Relaxed crystal structures

FeInSn2O6 (R3), relaxed in r2SCAN:
{"group": "R3", "cell": {"a": 5.471, "c": 14.447}, "sites": [["Fe", "3a", 0, 0, 0.358], ["In", "3a", 0, 0, 0.6355], ["Sn", "3a", 0, 0, 0.1431], ["Sn", "3a", 0, 0, 0.8497], ["O", "9b", 0.3022, 0.0139, 0.2444], ["O", "9b", 0.6997, 0.9961, 0.7497]]}

FeIn2SnO6 (R3), relaxed in r2SCAN:
{"group": "R3", "cell": {"a": 5.423, "c": 14.346}, "sites": [["Fe", "3a", 0, 0, 0.358], ["In", "3a", 0, 0, 0.6424], ["Sn", "3a", 0, 0, 0.1463], ["In", "3a", 0, 0, 0.8566], ["O", "9b", 0.2876, -0.0028, 0.247], ["O", "9b", 0.687, 0.9893, 0.7491]]}

FeW2O6 (Immm), relaxed in r2SCAN:
{"group": "Immm", "cell": {"a": 7.566, "b": 7.431, "c": 7.501}, "sites": [["Fe", "2b", 0, 0.5, 0.5], ["Fe", "2d", 0.5, 0, 0.5], ["W", "8k", 0.25, 0.25, 0.25], ["O", "8l", 0, 0.2984, 0.1951], ["O", "8m", 0.2103, 0, 0.2936], ["O", "8n", 0.3026, 0.1943, 0]]}

FeW2O6 (P-1), relaxed in r2SCAN+U:
{"group": "P-1", "cell": {"a": 6.514, "b": 6.539, "c": 6.566, "alpha": 110.21, "beta": 108.56, "gamma": 109.39}, "sites": [["Fe", "1a", 0, 0, 0], ["Fe", "1e", 0.5, 0.5, 0], ["W", "1b", 0, 0, 0.5], ["W", "1c", 0, 0.5, 0], ["W", "1d", 0.5, 0, 0], ["W", "1h", 0.5, 0.5, 0.5], ["O", "2i", 0.0044, 0.7036, 0.2885], ["O", "2i", 0.1847, 0.8141, 0.9975], ["O", "2i", 0.2084, 0.205, 0.4003], ["O", "2i", 0.2924, 0.0981, 0.7859], ["O", "2i", 0.3133, 0.5024, 0.1936], ["O", "2i", 0.4159, 0.7107, 0.7208]]}

NaFeNb2O6 (P42/nmc), relaxed in r2SCAN:
{"group": "P4_2/nmc", "origin": 2, "cell": {"a": 7.662, "c": 7.682}, "sites": [["Na", "4d", 0.25, 0.25, 0.2256], ["Fe", "2a", 0.75, 0.25, 0.75], ["Fe", "2b", 0.75, 0.25, 0.25], ["Nb", "8e", 0, 0, 0], ["O", "8g", 0.25, 0.0544, 0.9612], ["O", "8g", 0.25, 0.5504, 0.5716], ["O", "8f", 0.4408, 0.5592, 0.25]]}

Sr3Fe2Nb4O11 (P4/mmm), relaxed in r2SCAN:
{"group": "P4/mmm", "cell": {"a": 4.071, "c": 15.521}, "sites": [["Sr", "2h", 0.5, 0.5, 0.2362], ["Sr", "1d", 0.5, 0.5, 0.5], ["Fe", "2f", 0, 0.5, 0], ["Nb", "2g", 0, 0, 0.1071], ["Nb", "2g", 0, 0, 0.3703], ["O", "4i", 0, 0.5, 0.1217], ["O", "4i", 0, 0.5, 0.3727], ["O", "2g", 0, 0, 0.2438], ["O", "1b", 0, 0, 0.5]]}

Fe2TaW3O12 (P-1), relaxed in r2SCAN:
{"group": "P-1", "cell": {"a": 12.992, "b": 6.515, "c": 10.556, "alpha": 89.79, "beta": 144.36, "gamma": 109.9}, "sites": [["Fe", "1g", 0, 0.5, 0.5], ["Fe", "1h", 0.5, 0.5, 0.5], ["Fe", "2i", 0.2994, 0.9968, 0.0481], ["Ta", "2i", 0.2454, 0.4933, 0.9973], ["W", "1a", 0, 0, 0], ["W", "1b", 0, 0, 0.5], ["W", "1d", 0.5, 0, 0], ["W", "1f", 0.5, 0, 0.5], ["W", "2i", 0.2482, 0.4931, 0.5003], ["O", "2i", 0.0534, 0.2014, 0.9088], ["O", "2i", 0.0528, 0.611, 0.8074], ["O", "2i", 0.0941, 0.3066, 0.6895], ["O", "2i", 0.1486, 0.2111, 0.5042], ["O", "2i", 0.2018, 0.304, 0.3013], ["O", "2i", 0.2437, 0.988, 0.1916], ["O", "2i", 0.2568, 0.0129, 0.8086], ["O", "2i", 0.2941, 0.6913, 0.699], ["O", "2i", 0.3641, 0.7993, 0.5135], ["O", "2i", 0.4034, 0.6883, 0.3123], ["O", "2i", 0.44, 0.8073, 0.092], ["O", "2i", 0.4447, 0.3877, 0.1918]]}

SrLaFeMoO6 (P21), relaxed in r2SCAN:
{"group": "P2_1", "cell": {"a": 5.612, "b": 5.631, "c": 7.882, "beta": 90.09}, "sites": [["Sr", "2a", 0.7565, 0.975, 0.5007], ["La", "2a", 0.7443, 0.0312, 0.001], ["Fe", "2a", 0.2459, 0.0012, 0.745], ["Mo", "2a", 0.2462, 0.0001, 0.2546], ["O", "2a", 0.8202, 0.4855, 0.9958], ["O", "2a", 0.6937, 0.507, 0.5048], ["O", "2a", 0.4745, 0.2827, 0.7933], ["O", "2a", 0.0327, 0.7128, 0.7245], ["O", "2a", 0.9678, 0.218, 0.7231], ["O", "2a", 0.5333, 0.7796, 0.7941]]}

Sr3LaFe2Mo2O12 (P-4), relaxed in r2SCAN:
{"group": "P-4", "cell": {"a": 5.554, "c": 7.983}, "sites": [["La", "1a", 0, 0, 0], ["Sr", "1b", 0, 0, 0.5], ["Sr", "1c", 0.5, 0.5, 0], ["Sr", "1d", 0.5, 0.5, 0.5], ["Fe", "2g", 0, 0.5, 0.7473], ["Mo", "2g", 0, 0.5, 0.2513], ["O", "2g", 0, 0.5, 0.0033], ["O", "2g", 0, 0.5, 0.4962], ["O", "4h", 0.2947, 0.7182, 0.7511], ["O", "4h", 0.7925, 0.7962, 0.758]]}
